Relaxed crystal structures

RbHg3 (P63/mmc), relaxed in r2SCAN:
{"group": "P6_3/mmc", "cell": {"a": 7.535, "c": 5.389}, "sites": [["Rb", "2c", "1/3", "2/3", 0.25], ["Hg", "6h", 0.8562, 0.7124, 0.25]]}

LiMgHg2 (Fm-3m), relaxed in r2SCAN:
{"group": "Fm-3m", "cell": {"a": 6.766}, "sites": [["Li", "4a", 0, 0, 0], ["Mg", "4b", 0.5, 0.5, 0.5], ["Hg", "8c", 0.25, 0.25, 0.25]]}

LiCaHg2 (Fm-3m), relaxed in r2SCAN:
{"group": "Fm-3m", "cell": {"a": 7.173}, "sites": [["Li", "4a", 0, 0, 0], ["Ca", "4b", 0.5, 0.5, 0.5], ["Hg", "8c", 0.25, 0.25, 0.25]]}

Li4Hg3Sn (Im-3m), relaxed in r2SCAN:
{"group": "Im-3m", "cell": {"a": 6.647}, "sites": [["Sn", "2a", 0, 0, 0], ["Hg", "6b", 0, 0.5, 0.5], ["Li", "8c", 0.25, 0.25, 0.25]]}

Na3YHg4 (Im-3m), relaxed in r2SCAN:
{"group": "Im-3m", "cell": {"a": 7.343}, "sites": [["Y", "2a", 0, 0, 0], ["Na", "6b", 0, 0.5, 0.5], ["Hg", "8c", 0.25, 0.25, 0.25]]}

NaHg3 (Pm-3m), relaxed in r2SCAN:
{"group": "Pm-3m", "cell": {"a": 4.628}, "sites": [["Na", "1a", 0, 0, 0], ["Hg", "3c", 0, 0.5, 0.5]]}

NaHg3 (P63/mmc), relaxed in r2SCAN:
{"group": "P6_3/mmc", "cell": {"a": 6.641, "c": 5.119}, "sites": [["Na", "2c", "1/3", "2/3", 0.25], ["Hg", "6h", 0.8335, 0.667, 0.25]]}

NaCaHg2 (Fm-3m), relaxed in r2SCAN:
{"group": "Fm-3m", "cell": {"a": 7.413}, "sites": [["Na", "4a", 0, 0, 0], ["Ca", "4b", 0.5, 0.5, 0.5], ["Hg", "8c", 0.25, 0.25, 0.25]]}

NaMgHg2 (P4/mmm), relaxed in r2SCAN:
{"group": "P4/mmm", "cell": {"a": 3.457, "c": 7.563}, "sites": [["Mg", "1a", 0, 0, 0], ["Na", "1b", 0, 0, 0.5], ["Hg", "2h", 0.5, 0.5, 0.2264]]}

LiMgHg2 (P4/mmm), relaxed in r2SCAN:
{"group": "P4/mmm", "cell": {"a": 3.378, "c": 6.718}, "sites": [["Mg", "1a", 0, 0, 0], ["Li", "1b", 0, 0, 0.5], ["Hg", "2h", 0.5, 0.5, 0.2681]]}
